Relaxed structures: Si0.0625Ge0.9375/Si0.9375Ge0.0625 on Si(001)

Each layer is strained to the substrate's lattice, and an alloy is one quasirandom cell.

A superlattice of the two layers (Ge47Si49), relaxed in r2SCAN:
96
Lattice="7.682 0 0 0 7.682 0 0 0 33.7126" pbc="T T T"
Ge 3.814 0 0.715
Ge 0 3.845 0.694
Ge 3.84 3.841 0.689
Ge 0.028 7.679 0.721
Ge 1.921 3.843 2.151
Ge 5.761 3.843 2.15
Si 1.921 7.681 2.151
Ge 5.761 7.68 2.151
Ge 1.92 1.893 3.577
Ge 5.762 1.921 3.602
Ge 1.921 5.789 3.581
Ge 5.761 5.762 3.605
Ge 0.005 1.918 5.046
Ge 3.836 1.918 5.046
Ge 3.836 5.765 5.05
Ge 0.005 5.765 5.055
Ge 0 0.006 6.511
Ge 3.84 0.001 6.504
Ge 0.004 3.835 6.507
Ge 3.837 3.84 6.5
Ge 1.924 0.006 7.961
Ge 5.757 0.006 7.96
Ge 1.924 3.835 7.962
Ge 5.758 3.835 7.962
Ge 1.948 1.92 9.429
Ge 5.734 1.916 9.434
Ge 1.921 5.762 9.404
Ge 5.762 5.766 9.409
Ge 0.003 1.915 10.86
Si 3.837 1.915 10.859
Ge 0.004 5.767 10.861
Ge 3.838 5.766 10.859
Ge 0.028 0.001 12.328
Ge 3.814 0.028 12.301
Ge 0 3.84 12.304
Ge 3.841 3.813 12.277
Si 1.927 0.004 13.745
Ge 5.756 0.004 13.746
Ge 1.927 3.838 13.746
Ge 5.755 3.837 13.746
Ge 1.921 1.893 15.178
Ge 5.761 1.92 15.203
Ge 1.929 5.79 15.171
Ge 5.753 5.762 15.195
Ge 0.005 5.766 16.639
Ge 0.005 1.916 16.651
Ge 3.836 1.916 16.652
Ge 3.836 5.767 16.652
Si 0.005 3.844 18.041
Si 3.837 3.841 18.046
Si 3.841 0 18.057
Si 0.001 7.679 18.052
Si 1.92 3.842 19.395
Si 5.762 3.842 19.393
Si 1.92 7.681 19.405
Si 5.762 7.681 19.404
Si 1.92 1.926 20.755
Si 5.762 1.923 20.759
Si 1.921 5.756 20.757
Si 5.761 5.759 20.762
Si 0.003 1.926 22.112
Si 3.838 1.926 22.117
Si 0.003 5.757 22.118
Si 3.838 5.756 22.119
Si 0.024 0.005 23.458
Si 3.817 0 23.465
Si 0 3.836 23.481
Si 3.841 3.841 23.487
Si 1.917 0.004 24.842
Ge 5.765 0.004 24.843
Si 1.917 3.837 24.843
Si 5.765 3.837 24.844
Si 1.92 1.922 26.212
Si 5.762 1.945 26.232
Si 5.785 5.737 26.212
Si 1.897 5.761 26.191
Si 0.003 1.925 27.58
Si 3.837 1.926 27.581
Si 0.004 5.757 27.58
Ge 3.838 5.757 27.581
Si 0 0.001 28.934
Si 0.003 3.84 28.946
Si 3.841 0.025 28.956
Si 3.838 3.817 28.968
Si 1.916 0.004 30.3
Si 5.766 0.004 30.301
Si 1.916 3.837 30.312
Si 5.766 3.837 30.313
Si 1.913 1.917 31.665
Si 5.769 1.913 31.671
Si 1.92 5.764 31.658
Si 5.762 5.768 31.664
Si 0.004 1.914 33.025
Si 3.837 1.913 33.011
Si 0.004 5.768 33.012
Si 3.837 5.768 33.011
